Relaxed structures from a DFT study of Cr on Ga's site at the As core of the 30° Shockley partial in GaAs (F-43m)

They can include metastable forms and reference structures, such as a clean host or a free molecule. Learned potentials proposed many of the starting structures, and made any amorphous part.

The defect in the dipole's cell (As288CrGa287, charge -2, net moment 3 μB), relaxed in r2SCAN:
576
Lattice="21.4436 -19.6645 0.9696 20.3312 19.6645 -0.8532 0 0 16.0337" pbc="T T T"
As 12.493 9.401 -0.357
Ga 28.728 10.24 -0.283
As 17.2 6.134 -0.185
As 24.155 6.127 -0.151
Ga 19.518 6.945 -0.151
Ga 26.46 6.946 -0.203
As 19.493 9.398 -0.16
As 26.431 9.396 -0.205
Ga 14.826 10.212 -0.231
Ga 21.81 10.216 -0.152
As 14.851 12.673 -0.202
Ga 24.22 3.675 -0.1
As 21.815 12.67 -0.111
Ga 17.183 13.486 -0.126
Ga 24.129 13.495 -0.134
As 17.24 15.941 -0.038
As 24.158 15.946 -0.048
Ga 19.57 16.775 -0.006
Ga 12.998 -2.924 0.236
Ga 26.857 -2.861 0.235
As 29.294 -6.944 0.407
Ga 10.74 -6.308 0.434
As 10.768 -3.906 0.415
As 31.639 -3.586 0.397
Ga 31.621 -6.071 0.499
As 8.397 -6.995 0.605
Ga 6.13 -2.862 0.765
Ga 33.995 -2.806 0.866
As 41.182 -0.426 1.116
Ga 4.027 0.395 1.068
As 6.308 -0.429 1.155
Ga 38.907 0.415 1.169
As 34.157 -0.363 1.285
As 4.244 2.856 1.254
Ga 6.632 3.571 1.396
As 6.661 6.066 1.432
Ga 34.487 3.753 1.51
As 34.526 6.194 1.536
Ga 8.988 6.905 1.575
Ga 11.325 10.245 1.621
As 9.666 -0.614 1.68
As 11.437 2.785 1.7
As 32.186 2.999 1.677
As 13.692 6.123 1.721
Ga 29.909 7.004 1.673
As 29.896 9.439 1.694
Ga 13.742 3.662 1.794
As 27.623 6.139 1.793
Ga 16.017 6.942 1.805
As 16 9.4 1.786
As 22.969 9.397 1.848
Ga 18.325 10.213 1.842
Ga 25.279 10.218 1.81
As 25.278 12.667 1.848
As 18.443 2.859 1.901
As 25.382 2.857 1.91
Ga 20.75 3.675 1.914
Ga 27.678 3.683 1.851
As 20.687 6.128 1.861
Ga 22.997 6.945 1.854
As 18.336 12.668 1.881
Ga 20.656 13.488 1.902
As 23.219 -0.421 2.044
As 30.038 -0.407 1.955
Ga 11.848 0.355 1.995
Ga 18.606 0.409 2.038
Ga 25.517 0.403 2.008
As 20.693 15.941 1.989
Ga 23.006 16.779 1.974
As 16.328 -0.419 2.052
As 18.723 -16.786 2.219
Ga 21.042 -15.96 2.196
As 14.142 -3.716 2.25
As 21.045 -3.686 2.18
Ga 16.425 -2.872 2.179
Ga 23.356 -2.874 2.187
As 21.107 -13.503 2.263
Ga 16.5 -12.667 2.313
Ga 23.432 -12.691 2.284
As 16.504 -10.218 2.328
As 23.452 -10.233 2.299
Ga 18.814 -9.405 2.289
As 18.792 -6.953 2.262
As 25.77 -6.969 2.313
Ga 14.172 -6.164 2.317
Ga 21.103 -6.14 2.253
As 28.049 -3.683 2.285
Ga 30.368 -2.822 2.322
Ga 11.89 -9.46 2.44
Ga 25.782 -9.43 2.353
As 11.889 -7.033 2.439
Ga 28.093 -6.141 2.383
Ga 9.601 -3.001 2.359
Ga 32.164 0.659 2.379
As 30.45 -10.275 2.493
As 32.79 -6.94 2.539
Ga 7.253 -6.167 2.637
As 7.272 -3.728 2.713
Ga 35.13 -6.152 2.761
As 35.183 -3.693 2.849
Ga 37.539 -2.89 2.947
As 2.77 -0.425 2.991
Ga 0.508 0.421 3.04
As 37.776 -0.436 3.161
Cr 7.825 0.081 3.239
Ga 35.498 0.367 3.255
As 7.829 2.637 3.394
As 35.611 2.858 3.465
Ga 10.159 3.539 3.644
As 10.165 6.042 3.599
Ga 33.38 7.002 3.563
Ga 31.082 3.855 3.692
As 31.051 6.269 3.682
Ga 12.488 6.916 3.699
As 12.492 9.397 3.651
Ga 28.741 10.238 3.721
As 14.944 2.855 3.836
As 28.84 2.866 3.843
As 17.197 6.13 3.824
Ga 26.466 6.957 3.803
As 19.492 9.396 3.847
As 26.437 9.407 3.802
Ga 14.823 10.216 3.779
As 14.843 12.68 3.81
As 21.918 2.855 3.931
Ga 17.257 3.675 3.885
Ga 24.219 3.675 3.909
As 24.162 6.129 3.856
Ga 19.515 6.942 3.858
Ga 21.809 10.216 3.856
As 21.813 12.669 3.893
Ga 17.176 13.488 3.889
Ga 24.127 13.495 3.865
As 24.152 15.945 3.94
Ga 15.135 0.406 4.023
Ga 22.056 0.402 4.039
Ga 28.91 0.384 3.98
As 17.226 15.944 3.985
Ga 19.555 16.778 4.011
As 12.864 -0.441 4.077
As 19.763 -0.415 4.056
As 26.626 -0.422 4.056
As 22.18 -16.785 4.194
Ga 17.575 -15.963 4.241
Ga 24.524 -15.968 4.22
As 17.578 -3.686 4.197
As 24.532 -3.697 4.218
Ga 12.968 -2.892 4.236
Ga 19.877 -2.867 4.173
As 17.639 -13.504 4.303
As 24.589 -13.508 4.289
Ga 19.953 -12.685 4.274
As 19.967 -10.228 4.293
Ga 15.35 -9.404 4.343
Ga 22.286 -9.415 4.297
As 15.329 -6.958 4.322
As 22.268 -6.96 4.269
Ga 24.589 -6.152 4.299
Ga 17.631 -6.137 4.266
Ga 26.847 -2.868 4.253
Ga 26.936 -12.726 4.372
As 26.958 -10.253 4.37
As 13.049 -10.229 4.435
As 29.298 -6.944 4.413
Ga 10.713 -6.188 4.427
As 10.698 -3.752 4.392
As 31.655 -3.587 4.402
Ga 29.288 -9.423 4.47
Ga 31.626 -6.072 4.504
As 8.404 -6.987 4.609
Ga 6.112 -2.827 4.752
Ga 34.034 -2.845 4.86
Ga 32.249 0.654 4.863
As 6.144 -0.369 4.992
Ga 3.9 0.425 5.007
As 41.139 -0.422 5.156
Ga 38.856 0.412 5.219
As 4.234 2.871 5.249
As 34.368 -0.431 5.284
Ga 6.639 3.592 5.337
As 6.656 6.08 5.407
Ga 34.508 3.758 5.489
As 34.535 6.198 5.545
As 9.305 -0.487 5.604
As 32.225 2.98 5.641
Ga 8.992 6.898 5.569
Ga 11.325 10.245 5.628
As 11.417 2.798 5.706
As 13.686 6.121 5.731
Ga 29.905 7.021 5.713
As 29.894 9.456 5.717
Ga 13.727 3.658 5.806
Ga 27.67 3.692 5.83
As 27.62 6.147 5.801
Ga 16.011 6.94 5.812
As 16 9.398 5.793
Ga 18.325 10.21 5.849
Ga 25.277 10.22 5.817
As 30.238 -0.351 5.949
As 18.437 2.859 5.911
As 25.376 2.859 5.919
Ga 20.746 3.672 5.925
As 20.685 6.127 5.869
Ga 22.996 6.944 5.86
As 22.967 9.397 5.854
As 18.341 12.665 5.886
As 25.27 12.669 5.851
Ga 20.661 13.489 5.907
As 16.288 -0.414 6.049
Ga 11.555 0.347 6
Ga 18.579 0.408 6.039
Ga 25.481 0.404 6.045
As 20.706 15.942 5.992
Ga 23.023 16.782 5.973
As 23.194 -0.424 6.07
As 18.711 -16.788 6.232
Ga 21.031 -15.96 6.207
As 21.04 -3.688 6.195
Ga 16.401 -2.865 6.186
Ga 23.35 -2.875 6.2
As 21.104 -13.503 6.273
Ga 16.506 -12.662 6.321
Ga 23.43 -12.688 6.29
As 16.505 -10.213 6.341
As 23.455 -10.229 6.306
Ga 18.815 -9.403 6.301
As 18.789 -6.951 6.277
As 25.78 -6.961 6.318
Ga 14.158 -6.14 6.324
Ga 21.1 -6.141 6.265
As 14.111 -3.692 6.255
As 28.074 -3.664 6.289
Ga 9.493 -2.834 6.349
Ga 30.398 -2.785 6.321
Ga 11.878 -9.415 6.443
Ga 25.785 -9.425 6.357
As 11.862 -6.976 6.428
Ga 28.106 -6.129 6.388
As 30.452 -10.28 6.497
As 32.787 -6.94 6.549
Ga 7.24 -6.154 6.626
As 7.234 -3.715 6.7
Ga 35.126 -6.151 6.782
As 35.169 -3.69 6.885
Ga 37.52 -2.879 6.97
As 2.79 -0.422 7.002
Ga 7.481 0.337 7.031
Ga 0.53 0.419 7.053
As 37.695 -0.418 7.22
Ga 35.404 0.445 7.343
As 7.793 2.792 7.382
As 35.596 2.903 7.485
Ga 10.164 3.567 7.648
As 10.165 6.061 7.612
Ga 33.373 7.005 7.567
Ga 31.084 3.738 7.678
As 31.071 6.19 7.679
Ga 12.487 6.926 7.708
As 12.495 9.403 7.66
Ga 28.728 10.267 7.726
As 14.931 2.854 7.843
As 28.813 2.89 7.841
As 17.193 6.129 7.832
Ga 26.461 6.955 7.813
As 26.434 9.408 7.81
Ga 14.828 10.214 7.786
As 14.853 12.675 7.817
Ga 28.998 0.444 7.913
As 21.915 2.853 7.942
Ga 17.244 3.673 7.893
Ga 24.218 3.677 7.918
As 24.156 6.13 7.866
Ga 19.512 6.941 7.866
As 19.491 9.396 7.857
Ga 21.808 10.215 7.864
As 21.813 12.669 7.902
Ga 17.185 13.487 7.893
Ga 24.126 13.497 7.873
As 26.7 -0.41 8.03
Ga 15.063 0.399 8.009
As 17.244 15.942 7.983
As 24.157 15.947 7.953
Ga 19.576 16.776 8.017
As 12.775 -0.421 8.052
As 19.725 -0.416 8.068
Ga 22.024 0.4 8.056
As 22.184 -16.784 8.198
Ga 24.523 -15.959 8.219
As 17.556 -3.682 8.206
As 24.543 -3.691 8.222
Ga 12.915 -2.865 8.237
Ga 19.859 -2.868 8.182
Ga 17.577 -15.958 8.256
As 17.641 -13.5 8.313
As 24.59 -13.503 8.295
Ga 19.955 -12.684 8.285
As 19.973 -10.228 8.301
Ga 22.291 -9.414 8.306
As 22.275 -6.958 8.276
As 15.311 -6.95 8.33
Ga 17.617 -6.134 8.275
Ga 24.596 -6.148 8.304
Ga 26.86 -2.86 8.252
Ga 26.937 -12.725 8.365
As 26.959 -10.252 8.372
As 13.031 -10.211 8.438
Ga 15.339 -9.399 8.351
As 29.296 -6.945 8.421
Ga 10.69 -6.13 8.419
As 10.635 -3.694 8.374
As 31.641 -3.587 8.414
Ga 29.289 -9.424 8.474
Ga 31.622 -6.072 8.515
As 8.391 -6.962 8.607
Ga 6.129 -2.864 8.761
Ga 33.997 -2.807 8.885
As 6.229 -0.416 9.009
Ga 3.971 0.416 9.004
As 41.184 -0.426 9.166
Ga 38.909 0.412 9.207
As 34.161 -0.364 9.308
As 4.231 2.873 9.251
Ga 6.604 3.65 9.349
As 6.648 6.12 9.421
Ga 34.489 3.752 9.526
As 34.529 6.194 9.55
Ga 8.992 6.914 9.58
Ga 11.329 10.25 9.637
As 11.414 2.792 9.717
As 32.189 3 9.694
As 13.686 6.124 9.739
Ga 29.909 7.018 9.686
As 29.889 9.458 9.705
As 9.405 -0.538 9.79
Ga 13.718 3.661 9.813
As 27.624 6.146 9.807
Ga 16.011 6.941 9.821
As 16.001 9.401 9.804
Ga 25.274 10.217 9.825
As 18.427 2.856 9.918
As 25.384 2.859 9.925
Ga 20.739 3.668 9.932
Ga 27.679 3.689 9.866
As 20.68 6.123 9.878
Ga 22.991 6.941 9.871
As 22.964 9.394 9.864
Ga 18.326 10.214 9.859
As 18.343 12.671 9.898
As 25.268 12.664 9.86
Ga 20.665 13.493 9.918
As 30.042 -0.408 9.971
Ga 18.53 0.403 10.048
Ga 25.52 0.405 10.021
As 20.717 15.947 10.008
Ga 23.039 16.783 9.989
As 16.222 -0.411 10.059
As 23.223 -0.423 10.055
Ga 11.594 0.342 10.08
As 18.724 -16.788 10.238
Ga 21.042 -15.96 10.214
As 21.044 -3.689 10.194
Ga 16.372 -2.86 10.194
Ga 23.356 -2.876 10.203
As 21.11 -13.504 10.282
Ga 16.502 -12.666 10.33
Ga 23.434 -12.689 10.301
As 16.506 -10.217 10.341
As 23.455 -10.232 10.316
Ga 18.816 -9.406 10.305
As 18.792 -6.954 10.276
As 25.773 -6.969 10.327
Ga 14.138 -6.127 10.332
Ga 21.104 -6.142 10.269
As 14.075 -3.679 10.257
As 28.052 -3.684 10.3
Ga 30.37 -2.822 10.339
Ga 11.863 -9.383 10.447
Ga 25.784 -9.43 10.363
As 11.83 -6.931 10.437
Ga 28.096 -6.142 10.398
Ga 9.518 -2.844 10.429
Ga 32.167 0.659 10.397
As 30.453 -10.268 10.507
As 32.793 -6.936 10.556
Ga 7.239 -6.17 10.642
As 7.255 -3.74 10.715
Ga 35.134 -6.15 10.78
As 35.187 -3.691 10.868
Ga 37.545 -2.89 10.968
As 2.852 -0.418 11.02
Ga 7.56 0.377 11.022
Ga 0.566 0.415 11.077
As 37.78 -0.437 11.195
Ga 35.501 0.367 11.28
As 7.781 2.828 11.374
As 35.615 2.857 11.482
Ga 10.156 3.58 11.638
As 10.166 6.07 11.623
Ga 33.375 7.012 11.563
Ga 31.082 3.858 11.706
As 31.049 6.274 11.694
Ga 12.491 6.927 11.718
As 12.496 9.405 11.67
Ga 28.738 10.241 11.737
As 17.19 6.125 11.841
Ga 26.465 6.958 11.818
As 26.434 9.407 11.818
Ga 14.827 10.22 11.796
As 14.849 12.685 11.828
As 14.926 2.849 11.852
As 21.917 2.853 11.944
As 28.841 2.867 11.858
Ga 17.244 3.668 11.904
Ga 24.218 3.673 11.923
As 24.16 6.128 11.872
Ga 19.51 6.939 11.875
As 19.491 9.394 11.864
Ga 21.809 10.215 11.873
As 21.818 12.669 11.912
Ga 17.183 13.491 11.906
Ga 24.133 13.494 11.885
As 19.754 -0.417 12.042
Ga 22.05 0.4 12.04
Ga 28.911 0.384 11.994
As 17.239 15.948 12.003
As 24.175 15.947 11.969
Ga 19.574 16.779 12.029
As 12.746 -0.436 12.147
As 26.629 -0.423 12.068
Ga 15.051 0.397 12.067
As 22.19 -16.786 12.21
Ga 24.528 -15.966 12.229
As 17.566 -3.686 12.193
As 24.535 -3.701 12.232
Ga 19.867 -2.869 12.179
Ga 17.579 -15.964 12.259
As 17.643 -13.505 12.318
As 24.593 -13.507 12.308
Ga 19.957 -12.688 12.293
As 19.971 -10.23 12.308
Ga 15.346 -9.401 12.349
Ga 22.29 -9.418 12.316
As 15.32 -6.955 12.318
As 22.271 -6.962 12.285
Ga 24.593 -6.157 12.316
Ga 17.624 -6.137 12.273
Ga 12.927 -2.879 12.28
Ga 26.849 -2.869 12.268
Ga 26.931 -12.705 12.382
As 13.04 -10.213 12.42
As 26.957 -10.238 12.386
As 29.299 -6.941 12.43
As 31.655 -3.585 12.419
Ga 29.29 -9.418 12.486
Ga 10.676 -6.127 12.471
Ga 31.627 -6.07 12.521
As 10.63 -3.67 12.46
As 8.388 -6.983 12.625
Ga 6.163 -2.895 12.768
Ga 34.033 -2.845 12.877
Ga 32.245 0.657 12.88
As 6.349 -0.439 13.001
Ga 4.059 0.409 13.028
As 41.179 -0.422 13.184
Ga 38.885 0.413 13.242
As 34.361 -0.43 13.302
As 4.248 2.871 13.261
Ga 6.607 3.668 13.361
As 6.651 6.13 13.431
Ga 34.507 3.76 13.499
As 34.533 6.201 13.546
Ga 8.994 6.917 13.593
Ga 11.328 10.252 13.647
As 11.387 2.783 13.731
As 32.223 2.983 13.656
Ga 29.903 7.016 13.727
As 29.891 9.45 13.731
Ga 13.719 3.642 13.824
Ga 27.67 3.689 13.845
As 13.679 6.11 13.751
As 27.618 6.144 13.816
Ga 16.007 6.934 13.83
As 15.999 9.395 13.81
Ga 25.274 10.209 13.836
As 18.442 2.857 13.923
As 25.376 2.857 13.933
Ga 20.75 3.672 13.939
As 20.685 6.125 13.885
Ga 22.996 6.941 13.876
As 22.964 9.392 13.872
Ga 18.326 10.209 13.866
As 18.346 12.666 13.904
As 25.263 12.656 13.877
Ga 20.668 13.491 13.926
As 16.328 -0.423 14.03
As 30.236 -0.35 13.966
Ga 18.608 0.406 14.032
As 20.722 15.946 14.012
Ga 23.046 16.784 13.998
As 23.193 -0.426 14.073
Ga 25.481 0.402 14.055
Ga 21.044 -15.965 14.227
As 21.04 -3.689 14.2
Ga 16.414 -2.875 14.195
Ga 23.35 -2.877 14.211
Ga 11.638 0.365 14.21
As 18.721 -16.787 14.251
As 21.11 -13.506 14.293
Ga 16.505 -12.663 14.332
Ga 23.437 -12.693 14.313
As 16.505 -10.215 14.347
As 23.457 -10.233 14.327
Ga 18.814 -9.404 14.312
As 18.789 -6.953 14.282
As 25.78 -6.965 14.34
Ga 14.166 -6.162 14.333
Ga 21.1 -6.141 14.277
As 14.128 -3.717 14.254
As 28.073 -3.664 14.306
Ga 30.397 -2.784 14.338
Ga 11.881 -9.44 14.44
Ga 25.788 -9.43 14.383
As 11.871 -7.007 14.417
Ga 28.105 -6.129 14.406
As 30.453 -10.266 14.519
As 32.788 -6.935 14.567
Ga 9.537 -3.016 14.582
Ga 7.236 -6.195 14.66
Ga 35.128 -6.148 14.798
As 7.23 -3.762 14.756
As 35.17 -3.688 14.901
Ga 37.521 -2.877 14.982
As 2.902 -0.421 15.029
Ga 0.608 0.412 15.068
Ga 7.342 0.385 15.129
As 9.55 -0.631 15.21
As 37.692 -0.416 15.226
Ga 35.401 0.45 15.354
As 7.767 2.82 15.382
As 35.594 2.909 15.499
As 10.159 6.062 15.635
Ga 33.377 6.988 15.575
Ga 10.161 3.57 15.675
Ga 31.082 3.734 15.694
As 31.07 6.185 15.694
Ga 12.486 6.923 15.727
Ga 28.993 0.442 15.93
As 14.954 2.851 15.859
As 28.81 2.887 15.857
Ga 17.263 3.681 15.908
As 26.694 -0.411 16.047
Ga 15.244 0.41 16.034
As 21.919 2.852 15.956
As 13.012 -0.466 16.08
As 19.748 -0.417 16.071
Ga 22.04 0.399 16.065
As 22.201 -16.788 16.22
Ga 24.541 -15.976 16.248
As 17.576 -3.691 16.211
As 24.54 -3.69 16.238
Ga 19.874 -2.869 16.193
Ga 17.577 -15.956 16.271
As 17.638 -13.498 16.327
As 24.598 -13.516 16.319
Ga 19.953 -12.683 16.3
As 19.97 -10.226 16.316
Ga 22.289 -9.413 16.323
As 15.325 -6.967 16.337
As 22.272 -6.957 16.291
Ga 17.627 -6.142 16.286
Ga 24.594 -6.148 16.322
Ga 26.943 -12.737 16.413
As 26.96 -10.26 16.405
As 13.038 -10.234 16.439
Ga 15.345 -9.415 16.362
Ga 29.287 -9.422 16.497
